Relaxed structures from a DFT study of Au on Mo's site in free-standing monolayer 2H-MoTe2

They can include metastable forms and reference structures, such as a clean host or a free molecule. Learned potentials proposed many of the starting structures, and made any amorphous part.

A slab (AuMo35Te72, charge -2, net moment 3 μB), relaxed in r2SCAN+rVV10:
108
Lattice="21.2375 0 0 -10.6187 18.3922 0 0 0 20" pbc="T T F"
Te -0.04 2.321 8.001
Te -1.788 5.254 8.03
Te -6.963 14.217 8.03
Te -8.63 17.198 8.002
Te 7.118 2.04 8.13
Te 3.58 2.067 8.071
Te 5.326 5.144 8.13
Te 1.787 5.231 8.063
Te 3.551 8.217 8.135
Te -1.762 11.245 8.144
Te -5.195 17.324 8.064
Te -1.727 17.359 8.136
Te 10.648 2.042 8.16
Te 14.181 2.015 8.188
Te 8.871 5.121 8.153
Te 12.41 5.105 8.18
Te 15.945 5.092 8.181
Te -3.55 8.198 8.164
Te 0.003 8.229 8.15
Te 7.092 8.2 8.16
Te 10.626 8.195 8.18
Te 14.159 8.174 8.163
Te -5.294 11.219 8.164
Te 5.292 11.246 8.179
Te 1.763 11.256 8.157
Te 8.835 11.273 8.187
Te 12.382 11.262 8.18
Te -3.491 14.281 8.15
Te 0.011 14.292 8.158
Te 3.514 14.29 8.199
Te 6.996 14.292 8.173
Te 5.257 17.305 8.174
Te 1.767 17.353 8.18
Te 17.733 1.94 8.27
Te 10.547 14.386 8.269
Te 8.89 17.394 8.49
Au 0.651 0.377 9.664
Mo 1.83 3.219 9.829
Mo -6.918 18.368 9.829
Mo 5.328 3.076 9.885
Mo 8.87 3.069 9.937
Mo -1.799 3.349 9.893
Mo 7.093 6.147 9.937
Mo -0.011 6.163 9.909
Mo 3.531 6.176 9.915
Mo -1.774 9.225 9.949
Mo 1.783 9.22 9.945
Mo -3.517 12.244 9.949
Mo -7.042 12.281 9.95
Mo -8.619 15.16 9.893
Mo -5.288 15.301 9.909
Mo -1.743 15.327 9.945
Mo -3.505 18.362 9.915
Mo 12.404 3.052 9.967
Mo 15.924 3.064 9.979
Mo 10.63 6.137 9.958
Mo 14.179 6.145 9.965
Mo -3.504 6.154 9.95
Mo 5.305 9.193 9.956
Mo 8.845 9.216 9.967
Mo 12.411 9.207 9.965
Mo 15.922 9.192 9.962
Mo 3.507 12.243 9.978
Mo -0.013 12.254 9.959
Mo 7.031 12.253 9.988
Mo 10.616 12.258 9.979
Mo 1.737 15.308 9.979
Mo 5.245 15.289 10.028
Mo -0.005 18.39 9.957
Mo 3.509 18.355 9.989
Mo 8.617 15.231 10.073
Mo 6.882 18.239 10.073
Te -0.042 2.088 11.544
Te -8.835 17.312 11.543
Te 3.529 2.038 11.621
Te 7.071 2.04 11.695
Te 10.618 2.046 11.747
Te 17.78 2.025 11.696
Te 1.772 5.136 11.705
Te 5.303 5.104 11.694
Te 8.85 5.109 11.735
Te 12.403 5.109 11.748
Te 15.958 5.113 11.75
Te -3.536 8.189 11.746
Te 0.009 8.19 11.718
Te 3.537 8.173 11.742
Te 7.081 8.172 11.747
Te 10.626 8.187 11.747
Te -5.295 11.236 11.746
Te 12.406 11.263 11.75
Te -3.522 14.305 11.719
Te 10.643 14.384 11.696
Te -5.286 17.359 11.705
Te -1.772 17.369 11.742
Te 14.171 2.032 11.769
Te -1.743 5.206 11.803
Te 14.163 8.177 11.767
Te -1.771 11.239 11.762
Te 1.745 11.228 11.765
Te 5.278 11.211 11.771
Te 8.845 11.257 11.769
Te -6.982 14.279 11.803
Te -0.023 14.289 11.765
Te 3.472 14.266 11.792
Te 1.729 17.357 11.771
Te 6.957 14.222 11.888
Te 5.176 17.305 11.888
Te 8.608 17.23 11.999

A slab (AuMo35Te72, charge -2, net moment 5 μB), relaxed in r2SCAN+rVV10:
108
Lattice="21.2375 0 0 -10.6187 18.3922 0 0 0 20" pbc="T T F"
Te -0.093 2.365 7.969
Te -8.615 17.127 7.967
Te 3.533 2.039 8.086
Te 7.1 2.036 8.131
Te 5.313 5.13 8.131
Te 1.774 5.225 8.079
Te -1.809 5.271 8.052
Te 3.549 8.215 8.144
Te -6.957 14.19 8.052
Te -5.205 17.317 8.079
Te -1.729 17.358 8.144
Te 10.638 2.042 8.171
Te 14.178 2.02 8.206
Te 8.86 5.116 8.163
Te 12.402 5.103 8.194
Te 15.935 5.098 8.197
Te -3.551 8.208 8.172
Te 0.002 8.235 8.155
Te 7.087 8.192 8.171
Te 10.62 8.189 8.194
Te 14.156 8.173 8.181
Te -5.286 11.213 8.172
Te -1.754 11.248 8.157
Te 1.774 11.261 8.169
Te 5.305 11.251 8.193
Te 8.838 11.268 8.206
Te 12.383 11.252 8.197
Te -3.485 14.276 8.155
Te 0.021 14.298 8.169
Te 3.534 14.302 8.218
Te 7.03 14.316 8.207
Te 5.294 17.323 8.207
Te 1.778 17.361 8.193
Te 17.721 1.955 8.29
Te 10.553 14.37 8.29
Te 8.987 17.45 8.543
Au 0.629 0.361 9.64
Mo 1.753 3.189 9.831
Mo -6.98 18.314 9.831
Mo 5.304 3.061 9.886
Mo 8.849 3.063 9.945
Mo -1.812 3.355 9.908
Mo 7.077 6.132 9.945
Mo -0.019 6.178 9.918
Mo 3.534 6.167 9.92
Mo -8.618 15.146 9.908
Mo -5.277 15.287 9.918
Mo -3.509 18.37 9.92
Mo 10.612 -0.002 9.966
Mo 12.393 3.052 9.981
Mo 15.915 3.075 10.001
Mo 10.618 6.13 9.971
Mo 14.169 6.143 9.981
Mo -3.524 6.177 9.966
Mo -1.771 9.227 9.961
Mo 1.782 9.22 9.953
Mo 5.304 9.191 9.966
Mo 8.839 9.207 9.981
Mo 12.404 9.2 9.981
Mo 15.926 9.195 9.976
Mo -3.513 12.245 9.961
Mo 3.519 12.247 9.99
Mo 10.62 12.246 10.001
Mo -7.03 12.252 9.966
Mo -0.002 12.26 9.969
Mo 7.043 12.259 10.007
Mo -1.743 15.326 9.953
Mo 1.747 15.316 9.99
Mo 3.52 18.363 10.007
Mo 8.659 15.243 10.119
Mo 5.266 15.302 10.052
Mo 6.911 18.27 10.119
Te 3.483 2.01 11.608
Te -0.073 2.121 11.598
Te -8.817 17.267 11.599
Te 7.047 2.036 11.703
Te 17.768 2.061 11.733
Te 1.761 5.123 11.701
Te 5.286 5.084 11.703
Te 8.835 5.101 11.744
Te 0.01 8.195 11.733
Te 3.534 8.166 11.748
Te -3.516 14.303 11.733
Te 10.669 14.359 11.733
Te -5.3 17.356 11.701
Te -1.779 17.37 11.748
Te 10.602 2.045 11.757
Te 14.161 2.038 11.787
Te 12.391 5.108 11.763
Te 15.947 5.125 11.772
Te -1.756 5.222 11.808
Te -3.534 8.201 11.766
Te 7.072 8.159 11.757
Te 10.619 8.178 11.762
Te 14.162 8.177 11.78
Te -5.283 11.231 11.766
Te -1.762 11.244 11.771
Te 1.753 11.23 11.773
Te 5.285 11.209 11.782
Te 8.845 11.246 11.786
Te 12.412 11.249 11.771
Te -6.974 14.26 11.808
Te -0.016 14.296 11.773
Te 3.482 14.272 11.804
Te 1.731 17.364 11.782
Te 6.97 14.225 11.909
Te 5.186 17.316 11.909
Te 8.622 17.24 12.033

A slab (AuMo35Te72, charge -2, net moment 1 μB), relaxed in HSE06:
108
Lattice="21.0747 0 0 -10.5374 18.2512 0 0 0 20" pbc="T T F"
Te -0.038 2.299 8.034
Te -6.896 14.092 8.047
Te -8.547 17.045 8.021
Te 3.538 2.043 8.114
Te 7.057 2.02 8.149
Te -1.773 5.199 8.076
Te 1.767 5.215 8.062
Te -5.133 17.175 8.071
Te 10.559 2.025 8.183
Te 14.057 2.004 8.211
Te 5.276 5.105 8.153
Te 8.794 5.078 8.177
Te 12.307 5.067 8.198
Te 15.817 5.064 8.207
Te -3.521 8.136 8.181
Te 7.033 8.133 8.177
Te 10.541 8.127 8.201
Te 14.049 8.11 8.184
Te -0.002 8.168 8.177
Te 3.522 8.158 8.161
Te -5.246 11.123 8.186
Te -1.744 11.157 8.167
Te 1.751 11.17 8.177
Te 5.249 11.159 8.198
Te 8.764 11.177 8.201
Te 12.291 11.167 8.195
Te -3.456 14.162 8.168
Te 0.014 14.181 8.181
Te 3.488 14.186 8.217
Te 6.939 14.173 8.173
Te -1.709 17.223 8.16
Te 1.749 17.219 8.191
Te 5.222 17.187 8.208
Te 17.556 1.957 8.255
Te 10.468 14.26 8.277
Te 8.804 17.252 8.474
Au 0.623 0.328 9.662
Mo -6.84 18.178 9.842
Mo 5.292 3.054 9.9
Mo -1.816 3.282 9.912
Mo 1.8 3.261 9.852
Mo -0.001 6.119 9.928
Mo 3.495 6.131 9.932
Mo -8.546 15.031 9.896
Mo -5.234 15.173 9.921
Mo -3.477 18.217 9.93
Mo 8.791 3.038 9.951
Mo 12.296 3.035 9.981
Mo 15.792 3.045 9.991
Mo -3.481 6.124 9.968
Mo 7.03 6.101 9.951
Mo 10.543 6.086 9.972
Mo 14.056 6.099 9.979
Mo 5.267 9.124 9.97
Mo 8.77 9.14 9.977
Mo 12.314 9.136 9.977
Mo 15.803 9.115 9.977
Mo -1.768 9.156 9.967
Mo 1.767 9.154 9.961
Mo -3.485 12.147 9.964
Mo -6.984 12.175 9.961
Mo -0.007 12.16 9.975
Mo 3.48 12.153 9.99
Mo 6.98 12.16 9.995
Mo 10.533 12.15 9.982
Mo -1.729 15.205 9.96
Mo 1.726 15.198 9.99
Mo 5.219 15.167 10.031
Mo -0.001 18.245 9.971
Mo 3.464 18.212 9.998
Mo 8.547 15.112 10.061
Mo 6.851 18.163 10.073
Te -0.032 2.048 11.534
Te -8.763 17.167 11.547
Te 3.492 2.01 11.608
Te 7.01 2.02 11.705
Te 17.602 2.039 11.732
Te 1.753 5.12 11.746
Te 5.255 5.064 11.703
Te 8.774 5.067 11.74
Te 0.004 8.131 11.728
Te 3.511 8.117 11.748
Te -3.49 14.188 11.729
Te 10.558 14.267 11.683
Te -5.23 17.208 11.725
Te -1.754 17.233 11.748
Te 10.53 2.029 11.754
Te 14.049 2.016 11.77
Te 12.299 5.071 11.758
Te 15.827 5.082 11.752
Te -1.73 5.154 11.795
Te -3.509 8.129 11.763
Te 7.024 8.108 11.756
Te 10.54 8.122 11.751
Te 14.05 8.114 11.773
Te -5.251 11.143 11.752
Te 1.737 11.146 11.774
Te 5.241 11.13 11.773
Te -1.753 11.154 11.772
Te 8.775 11.166 11.769
Te 12.31 11.174 11.753
Te -6.925 14.162 11.805
Te -0.017 14.181 11.77
Te 3.455 14.165 11.791
Te 1.717 17.224 11.784
Te 6.914 14.117 11.886
Te 5.155 17.187 11.862
Te 8.545 17.105 11.979

A slab (AuMo35Te72, charge -2, net moment 3 μB), relaxed in HSE06:
108
Lattice="21.0747 0 0 -10.5374 18.2512 0 0 0 20" pbc="T T F"
Te -0.03 2.313 8.028
Te -1.771 5.231 8.04
Te -6.906 14.098 8.041
Te -8.569 17.048 8.019
Te 3.543 2.043 8.097
Te 7.06 2.022 8.14
Te 5.278 5.106 8.143
Te 1.77 5.226 8.059
Te 3.524 8.165 8.146
Te -5.151 17.181 8.069
Te -1.715 17.227 8.149
Te 10.564 2.026 8.17
Te 14.071 1.999 8.198
Te 8.799 5.078 8.165
Te 12.315 5.062 8.192
Te 15.825 5.055 8.192
Te -3.524 8.143 8.174
Te 7.035 8.132 8.17
Te 10.544 8.125 8.192
Te 14.051 8.108 8.174
Te 0 8.182 8.161
Te -5.252 11.129 8.177
Te -1.749 11.164 8.155
Te 1.748 11.176 8.168
Te 5.248 11.157 8.188
Te 8.764 11.175 8.197
Te 12.291 11.165 8.193
Te -3.464 14.168 8.162
Te 0.009 14.186 8.169
Te 3.482 14.18 8.208
Te 6.934 14.166 8.178
Te 1.75 17.221 8.19
Te 5.211 17.17 8.18
Te 17.598 1.927 8.282
Te 10.466 14.253 8.278
Te 8.792 17.229 8.468
Au 0.605 0.339 9.663
Mo 1.816 3.256 9.836
Mo -6.858 18.192 9.837
Mo 8.799 3.04 9.941
Mo 5.291 3.053 9.889
Mo -1.785 3.342 9.894
Mo -0.008 6.138 9.914
Mo 3.499 6.144 9.919
Mo 7.034 6.097 9.94
Mo 1.769 9.159 9.95
Mo -8.55 15.028 9.898
Mo -5.243 15.177 9.915
Mo -3.482 18.22 9.92
Mo 10.53 0 9.96
Mo 12.306 3.025 9.971
Mo 15.798 3.043 9.982
Mo -3.478 6.119 9.954
Mo 10.546 6.084 9.963
Mo 14.071 6.096 9.969
Mo 5.265 9.124 9.96
Mo 8.774 9.136 9.971
Mo 12.317 9.128 9.97
Mo 15.798 9.12 9.968
Mo -1.764 9.164 9.954
Mo -3.49 12.15 9.955
Mo 6.974 12.148 9.991
Mo 10.533 12.144 9.982
Mo -6.985 12.178 9.956
Mo -0.014 12.165 9.964
Mo 3.478 12.151 9.982
Mo -1.732 15.21 9.95
Mo 1.722 15.192 9.982
Mo 5.2 15.166 10.028
Mo 3.478 18.214 9.992
Mo 8.547 15.093 10.068
Mo 6.821 18.096 10.074
Te -0.026 2.084 11.526
Te -8.778 17.171 11.542
Te 3.495 2.017 11.605
Te 7.013 2.023 11.693
Te 10.534 2.03 11.745
Te 17.648 2.013 11.687
Te 1.756 5.131 11.721
Te 5.255 5.066 11.689
Te 8.778 5.066 11.731
Te 12.307 5.066 11.744
Te 15.838 5.074 11.746
Te -3.509 8.132 11.746
Te 0.007 8.142 11.718
Te 3.51 8.121 11.741
Te 7.024 8.104 11.745
Te 10.543 8.117 11.745
Te -5.253 11.146 11.746
Te 12.313 11.167 11.748
Te -3.494 14.193 11.719
Te 10.56 14.255 11.688
Te -5.24 17.215 11.713
Te -1.76 17.237 11.739
Te 14.062 2.015 11.765
Te -1.727 5.18 11.801
Te 14.055 8.109 11.766
Te 1.731 11.149 11.763
Te 5.234 11.123 11.769
Te -1.757 11.159 11.762
Te 8.773 11.159 11.766
Te -6.927 14.163 11.804
Te -0.023 14.184 11.763
Te 3.443 14.157 11.788
Te 1.713 17.226 11.767
Te 6.899 14.103 11.882
Te 5.132 17.17 11.883
Te 8.535 17.079 11.981

A slab (AuMo35Te72, charge -2, net moment 5 μB), relaxed in HSE06:
108
Lattice="21.0747 0 0 -10.5374 18.2512 0 0 0 20" pbc="T T F"
Te -0.1 2.364 7.98
Te -8.542 16.984 7.981
Te 3.503 2.023 8.093
Te 7.045 2.018 8.136
Te 5.27 5.093 8.136
Te -1.801 5.243 8.054
Te 1.759 5.196 8.081
Te 3.521 8.156 8.15
Te -6.897 14.07 8.054
Te -5.159 17.178 8.082
Te -1.714 17.223 8.15
Te 10.554 2.026 8.176
Te 14.063 2.005 8.212
Te 8.791 5.076 8.168
Te 12.304 5.064 8.202
Te 15.81 5.063 8.205
Te -3.526 8.15 8.18
Te 7.031 8.128 8.176
Te 10.537 8.125 8.202
Te 14.046 8.11 8.189
Te 0 8.177 8.163
Te -5.243 11.123 8.18
Te -1.741 11.163 8.164
Te 1.759 11.176 8.175
Te 5.261 11.165 8.2
Te 8.767 11.178 8.212
Te 12.289 11.161 8.205
Te -3.456 14.164 8.162
Te 0.02 14.187 8.175
Te 3.504 14.191 8.223
Te 6.97 14.201 8.206
Te 1.762 17.226 8.2
Te 5.246 17.188 8.206
Te 17.577 1.942 8.298
Te 10.47 14.252 8.298
Te 8.917 17.317 8.542
Au 0.63 0.363 9.637
Mo 1.734 3.179 9.827
Mo -6.92 18.165 9.828
Mo 5.262 3.038 9.882
Mo 8.78 3.038 9.942
Mo -1.806 3.347 9.906
Mo -0.02 6.136 9.917
Mo 3.505 6.124 9.918
Mo 7.021 6.085 9.942
Mo -8.542 15.014 9.907
Mo -5.234 15.166 9.918
Mo -3.482 18.225 9.918
Mo 10.528 -0.001 9.965
Mo 12.292 3.027 9.981
Mo 15.782 3.055 9.999
Mo -3.499 6.136 9.967
Mo 10.533 6.082 9.97
Mo 14.057 6.097 9.982
Mo 5.263 9.119 9.965
Mo 8.767 9.132 9.981
Mo 12.309 9.126 9.982
Mo 15.801 9.123 9.979
Mo -1.759 9.16 9.962
Mo 1.768 9.152 9.953
Mo -3.484 12.149 9.962
Mo 10.536 12.141 10
Mo -6.973 12.154 9.967
Mo -0.003 12.166 9.97
Mo 3.489 12.153 9.99
Mo 6.987 12.163 10.005
Mo -1.729 15.207 9.953
Mo 1.732 15.197 9.99
Mo 5.221 15.182 10.049
Mo 3.489 18.221 10.005
Mo 8.582 15.117 10.112
Mo 6.845 18.126 10.111
Te 3.452 1.994 11.591
Te -0.074 2.121 11.59
Te -8.738 17.127 11.592
Te 6.99 2.019 11.692
Te 10.517 2.029 11.749
Te 17.628 2.046 11.719
Te 5.243 5.045 11.692
Te 1.747 5.091 11.694
Te 8.764 5.06 11.736
Te 0.009 8.135 11.725
Te 3.506 8.105 11.74
Te 7.015 8.094 11.749
Te -3.488 14.193 11.725
Te 10.586 14.244 11.719
Te -5.256 17.219 11.694
Te -1.765 17.236 11.74
Te 14.047 2.021 11.779
Te 12.293 5.067 11.755
Te 15.822 5.087 11.764
Te -1.746 5.19 11.805
Te -3.508 8.141 11.761
Te 10.534 8.113 11.755
Te 14.051 8.113 11.775
Te -5.241 11.143 11.761
Te 1.739 11.145 11.767
Te 5.242 11.122 11.773
Te -1.748 11.159 11.766
Te 8.774 11.155 11.779
Te 12.317 11.16 11.764
Te -6.915 14.145 11.805
Te -0.017 14.186 11.767
Te 3.454 14.162 11.796
Te 1.715 17.231 11.773
Te 6.913 14.114 11.902
Te 5.142 17.182 11.902
Te 8.555 17.108 12.02

A slab (AuMo35Te72, charge -2, net moment 1 μB), relaxed in HSE06:
108
Lattice="21.0747 0 0 -10.5374 18.2512 0 0 0 20" pbc="T T F"
Te -0.037 2.309 8.026
Te -8.556 17.051 8.028
Te 3.539 2.043 8.115
Te -1.773 5.196 8.067
Te 1.768 5.214 8.064
Te -6.923 14.107 8.069
Te -5.137 17.18 8.073
Te 7.057 2.018 8.151
Te 10.558 2.022 8.178
Te 14.057 2.001 8.204
Te 17.561 1.954 8.249
Te 5.274 5.103 8.151
Te 8.793 5.075 8.175
Te 12.307 5.063 8.195
Te 15.817 5.06 8.197
Te -3.524 8.134 8.18
Te 7.03 8.13 8.176
Te 10.539 8.122 8.194
Te 14.048 8.107 8.18
Te -0.004 8.166 8.173
Te 3.52 8.158 8.159
Te -5.253 11.126 8.18
Te -1.75 11.157 8.165
Te 1.748 11.17 8.176
Te 5.246 11.156 8.189
Te 8.761 11.169 8.203
Te 12.29 11.161 8.195
Te -3.469 14.166 8.174
Te 0.009 14.181 8.176
Te 3.49 14.183 8.212
Te 6.951 14.175 8.187
Te 10.469 14.225 8.249
Te -1.712 17.221 8.159
Te 1.748 17.217 8.189
Te 5.216 17.184 8.19
Te 8.829 17.266 8.489
Au 0.654 0.357 9.673
Mo -6.844 18.181 9.846
Mo 8.794 3.036 9.95
Mo 5.291 3.053 9.9
Mo -1.814 3.287 9.909
Mo 1.804 3.26 9.852
Mo -0.005 6.117 9.925
Mo 3.495 6.133 9.931
Mo 7.027 6.097 9.949
Mo -8.603 15.029 9.91
Mo -5.245 15.189 9.925
Mo -3.478 18.215 9.931
Mo 12.296 3.03 9.976
Mo 15.793 3.043 9.983
Mo -3.483 6.114 9.963
Mo 10.542 6.084 9.968
Mo 14.061 6.094 9.974
Mo 5.264 9.127 9.967
Mo 8.772 9.13 9.975
Mo 12.31 9.126 9.973
Mo 15.799 9.118 9.973
Mo -1.768 9.155 9.963
Mo 1.765 9.152 9.958
Mo -3.494 12.144 9.963
Mo 10.533 12.148 9.982
Mo -6.986 12.169 9.961
Mo -0.012 12.161 9.972
Mo 3.483 12.15 9.986
Mo 6.97 12.151 9.99
Mo -1.731 15.204 9.959
Mo 1.725 15.193 9.986
Mo 5.217 15.179 10.025
Mo -0.002 18.245 9.968
Mo 3.471 18.21 9.991
Mo 8.599 15.105 10.057
Mo 6.854 18.144 10.054
Te -0.032 2.063 11.541
Te 3.494 2.015 11.611
Te -8.76 17.175 11.558
Te 7.012 2.02 11.704
Te 17.607 2.024 11.715
Te 1.754 5.123 11.742
Te 5.253 5.063 11.702
Te 8.774 5.065 11.737
Te 15.827 5.074 11.749
Te 0.002 8.129 11.725
Te 3.51 8.119 11.746
Te 12.308 11.163 11.75
Te -3.498 14.189 11.724
Te 10.555 14.226 11.718
Te -5.232 17.213 11.73
Te -1.753 17.231 11.748
Te 10.532 2.027 11.752
Te 14.052 2.013 11.764
Te 12.301 5.066 11.752
Te -1.733 5.154 11.795
Te -3.513 8.125 11.755
Te 7.021 8.105 11.752
Te 10.539 8.115 11.751
Te 14.05 8.109 11.768
Te -5.256 11.142 11.754
Te 1.734 11.147 11.768
Te 5.237 11.129 11.775
Te -1.758 11.153 11.768
Te 8.769 11.158 11.763
Te -6.94 14.163 11.793
Te -0.018 14.18 11.769
Te 3.459 14.165 11.785
Te 1.72 17.222 11.776
Te 6.926 14.124 11.862
Te 5.164 17.187 11.86
Te 8.556 17.103 11.974

A slab (AuMo35Te72, charge +2, net moment 1 μB), relaxed in HSE06:
108
Lattice="21.0747 0 0 -10.5374 18.2512 0 0 0 20" pbc="T T F"
Te -1.777 5.128 8.118
Te 1.778 5.129 8.117
Te 3.578 2.026 8.194
Te 7.051 2.027 8.229
Te 10.537 2.036 8.208
Te 14.022 2.027 8.229
Te 17.495 2.026 8.194
Te 0 2.202 8.183
Te 5.286 5.095 8.209
Te 8.789 5.079 8.22
Te 12.286 5.079 8.22
Te 15.789 5.095 8.21
Te -3.525 8.126 8.206
Te 0 8.112 8.223
Te 3.525 8.127 8.206
Te 7.038 8.123 8.214
Te 10.537 8.125 8.231
Te 14.036 8.123 8.213
Te -5.27 11.148 8.231
Te 5.269 11.149 8.231
Te -1.754 11.154 8.212
Te 1.754 11.154 8.212
Te 8.785 11.165 8.249
Te 12.289 11.165 8.249
Te -6.992 14.172 8.224
Te -0.001 14.188 8.218
Te 6.991 14.173 8.224
Te -5.199 17.199 8.19
Te -1.739 17.236 8.224
Te 1.737 17.236 8.225
Te 5.199 17.2 8.19
Te -3.505 14.187 8.251
Te 3.504 14.188 8.25
Te 10.537 14.221 8.315
Te -8.655 17.237 8.347
Te 8.656 17.237 8.347
Mo 1.866 3.171 9.939
Mo 19.207 3.169 9.939
Mo 3.726 0.035 10.043
Mo 10.536 0.02 10.014
Mo 17.348 0.036 10.043
Mo 8.798 3.046 10.011
Mo 12.275 3.046 10.011
Mo 5.288 3.069 10
Mo 15.785 3.068 10
Mo 0 6.023 9.969
Mo -3.494 6.091 9.989
Mo 3.495 6.091 9.989
Mo 7.031 6.102 10.006
Mo 10.537 6.093 10.013
Mo 14.044 6.102 10.006
Mo -1.77 9.127 9.998
Mo 1.77 9.127 9.999
Mo 5.28 9.115 10.011
Mo 8.775 9.13 10.023
Mo 12.3 9.13 10.023
Mo 15.795 9.115 10.011
Mo -3.503 12.146 10.019
Mo 3.503 12.147 10.019
Mo -7.01 12.17 10.035
Mo 0 12.16 10.011
Mo 7.009 12.171 10.035
Mo -5.273 15.213 10.04
Mo -1.736 15.211 10.019
Mo 1.735 15.21 10.019
Mo 5.272 15.214 10.04
Mo -3.502 18.229 10.019
Mo 3.5 18.23 10.019
Mo 10.537 12.16 10.054
Mo -8.661 15.141 10.086
Mo 8.661 15.142 10.086
Au 10.538 17.62 10.196
Te 0 1.929 11.487
Te 7.04 2.04 11.79
Te 10.537 2.041 11.815
Te 14.033 2.04 11.791
Te 3.539 2.075 11.796
Te 17.534 2.075 11.797
Te -1.752 5.08 11.809
Te 1.753 5.081 11.81
Te 5.27 5.097 11.787
Te 8.783 5.079 11.8
Te 12.292 5.079 11.8
Te 15.805 5.096 11.786
Te -3.511 8.106 11.793
Te 0 8.082 11.754
Te 3.511 8.106 11.793
Te 7.027 8.11 11.813
Te 10.537 8.113 11.808
Te 14.048 8.11 11.813
Te -5.252 11.127 11.812
Te -1.746 11.136 11.807
Te 1.746 11.136 11.807
Te 5.251 11.128 11.812
Te 8.77 11.141 11.825
Te 12.304 11.141 11.825
Te -3.485 14.178 11.801
Te -0.001 14.18 11.814
Te 3.484 14.178 11.801
Te 10.537 14.185 11.843
Te -1.732 17.239 11.808
Te 1.73 17.239 11.808
Te -6.947 14.131 11.883
Te 6.946 14.132 11.882
Te -8.524 17.169 11.873
Te -5.171 17.211 11.881
Te 5.17 17.211 11.88
Te 8.524 17.17 11.873

A slab (AuMo35Te72, charge +1), relaxed in HSE06:
108
Lattice="21.0747 0 0 -10.5374 18.2512 0 0 0 20" pbc="T T F"
Te -0.041 2.249 8.023
Te 17.472 2.042 8.108
Te -1.801 5.136 8.112
Te 1.79 5.163 8.083
Te 3.539 1.978 8.151
Te 7.024 2.017 8.195
Te 10.525 2.031 8.174
Te 14.012 2.021 8.197
Te 5.276 5.087 8.16
Te 8.776 5.074 8.193
Te 12.271 5.081 8.18
Te 15.775 5.108 8.165
Te -3.525 8.145 8.161
Te -0.001 8.14 8.163
Te 3.528 8.136 8.187
Te 7.034 8.125 8.2
Te 10.531 8.13 8.213
Te 14.032 8.131 8.2
Te -5.266 11.148 8.214
Te -1.749 11.162 8.196
Te 1.766 11.165 8.191
Te 5.285 11.164 8.223
Te -6.99 14.156 8.248
Te -3.498 14.18 8.233
Te 0.01 14.191 8.194
Te 3.526 14.199 8.241
Te 7.03 14.198 8.233
Te -5.206 17.175 8.192
Te -1.741 17.229 8.201
Te 1.743 17.232 8.189
Te 5.232 17.214 8.194
Te 8.794 11.176 8.258
Te 12.283 11.172 8.253
Te 10.547 14.236 8.366
Te -8.671 17.182 8.392
Te 8.779 17.324 8.446
Mo 1.744 3.114 9.806
Mo 5.247 3.068 9.947
Mo 15.789 3.073 9.944
Mo 19.192 3.078 9.861
Mo -3.529 6.131 9.944
Mo 0.012 6.078 9.91
Mo 10.541 0.016 9.98
Mo 17.388 0.113 10.01
Mo 8.778 3.035 9.975
Mo 12.259 3.054 9.972
Mo 3.516 6.082 9.952
Mo 7.01 6.086 9.975
Mo 10.529 6.089 9.983
Mo 14.024 6.093 9.969
Mo -5.262 9.118 9.986
Mo -1.763 9.123 9.965
Mo 1.754 9.131 9.968
Mo 5.279 9.123 9.993
Mo 8.772 9.122 10.013
Mo 12.291 9.13 10.011
Mo -6.993 12.141 10.038
Mo -3.5 12.146 10.004
Mo 0.012 12.168 9.988
Mo 3.51 12.152 10.004
Mo 7.015 12.18 10.037
Mo -5.245 15.19 10.043
Mo -1.729 15.202 9.997
Mo 1.739 15.219 9.995
Mo 5.294 15.212 10.033
Mo -6.831 18.24 10.047
Mo -3.508 18.227 9.99
Mo 3.487 18.227 9.987
Mo 10.542 12.155 10.076
Mo -8.631 15.112 10.145
Mo 8.667 15.164 10.122
Au 10.628 17.551 10.337
Te -0.054 1.876 11.464
Te 7.002 2.046 11.745
Te 3.458 2.069 11.716
Te 14.034 2.05 11.739
Te 1.728 5.033 11.706
Te -1.761 5.058 11.695
Te 15.796 5.096 11.738
Te -0.003 8.08 11.731
Te 10.527 2.04 11.775
Te 17.526 2.121 11.762
Te 5.253 5.074 11.759
Te 8.77 5.068 11.762
Te 12.283 5.074 11.768
Te -3.5 8.104 11.77
Te 3.499 8.095 11.756
Te 7.014 8.094 11.789
Te 10.533 8.098 11.79
Te 14.054 8.098 11.777
Te -5.228 11.104 11.805
Te -1.732 11.128 11.775
Te 1.75 11.134 11.782
Te 5.25 11.128 11.801
Te 8.762 11.127 11.825
Te 12.313 11.121 11.83
Te -3.455 14.165 11.796
Te 0.012 14.184 11.791
Te 3.491 14.191 11.781
Te -1.726 17.242 11.774
Te 1.735 17.246 11.783
Te 5.201 17.247 11.835
Te -6.895 14.078 11.899
Te 6.946 14.138 11.896
Te 10.534 14.168 11.878
Te -5.139 17.204 11.863
Te 8.506 17.2 11.902
Te -8.421 17.083 11.977
